Relaxed point defects in Mn2InN (P63/mmc)

Each is one defect in a periodic cell, named by the atoms that it adds and removes. Nearby atoms may have rearranged, and its site needn't be the most stable one. Unless it was free, the lattice is the bulk crystal's, which may come from another functional.

One In vacancy (In23Mn48N24, net moment 0.6 μB), relaxed in r2SCAN:
95
Lattice="0 -10.5402 0 9.4516 5.2701 0 0 0 13.9011" pbc="T T T"
N 0 -5.254 0.008
N 6.291 -5.275 -0.001
N 3.161 -0.005 -0.001
Mn 0 -8.869 1.101
Mn 4.717 -6.252 1.089
Mn 1.579 -6.236 1.098
Mn 0 -3.593 1.096
Mn 3.15 -3.612 1.088
Mn 6.287 -3.615 1.096
Mn 1.581 -0.975 1.098
Mn 4.735 -0.982 1.089
Mn 7.873 -0.966 1.098
Mn 3.164 1.656 1.096
Mn 6.301 1.659 1.088
Mn 7.87 4.295 1.098
In 3.151 -7.054 3.475
In 0 -7.04 3.475
In 1.577 -4.408 3.475
In 4.718 -4.42 3.475
In 7.87 -4.414 3.475
In 0 -1.774 3.475
In 3.158 -1.783 3.475
In 6.301 -1.784 3.475
In 4.734 0.85 3.475
In 1.581 0.856 3.475
In 7.875 0.862 3.475
In 6.293 3.487 3.475
Mn 0 -8.869 5.849
Mn 4.717 -6.252 5.861
Mn 1.579 -6.236 5.852
Mn 0 -3.593 5.854
Mn 3.15 -3.612 5.862
Mn 6.287 -3.615 5.854
Mn 1.581 -0.975 5.853
Mn 4.735 -0.982 5.861
Mn 7.873 -0.966 5.852
Mn 3.164 1.656 5.854
Mn 6.301 1.659 5.862
Mn 7.87 4.295 5.853
N 0 -5.254 6.942
N 0 -10.527 6.958
N 1.567 -7.902 6.961
N 3.145 -5.273 6.966
N 6.291 -5.275 6.952
N 1.575 -2.626 6.96
N 4.726 -2.642 6.962
N 7.885 -2.632 6.961
N 3.161 -0.005 6.952
N 6.307 -0.003 6.966
N 4.725 2.628 6.962
N 7.877 2.644 6.96
Mn 1.581 -9.571 8.043
Mn 0 -6.916 8.033
Mn 7.871 -4.301 8.043
Mn 3.131 -6.939 8.063
Mn 6.297 -6.93 8.062
Mn 1.568 -4.289 8.061
Mn 4.717 -4.299 8.066
Mn 3.155 -1.66 8.062
Mn 6.321 -1.669 8.063
Mn 0 -1.634 8.062
Mn 4.735 0.971 8.066
Mn 7.884 0.981 8.061
In 3.086 -8.773 10.426
In 1.482 -6.268 10.426
In 4.709 -6.138 10.426
In 7.93 -6.016 10.426
In 0 -3.483 10.426
In 3.109 -3.492 10.426
In 6.366 -3.503 10.426
In 7.97 -0.998 10.426
In 4.743 -0.868 10.426
In 1.521 -0.745 10.426
In 6.342 1.778 10.426
Mn 1.581 -9.571 12.809
Mn 0 -6.916 12.819
Mn 3.131 -6.939 12.789
Mn 6.297 -6.93 12.789
Mn 1.568 -4.289 12.791
Mn 4.717 -4.299 12.786
Mn 7.871 -4.301 12.809
Mn 3.155 -1.66 12.789
Mn 6.321 -1.669 12.789
Mn 0 -1.634 12.789
Mn 4.735 0.971 12.786
Mn 7.884 0.981 12.791
N 0 -10.527 13.893
N 1.567 -7.902 13.89
N 3.145 -5.273 13.886
N 1.575 -2.626 13.892
N 4.726 -2.642 13.89
N 7.885 -2.632 13.89
N 6.307 -0.003 13.886
N 4.725 2.628 13.89
N 7.877 2.644 13.892
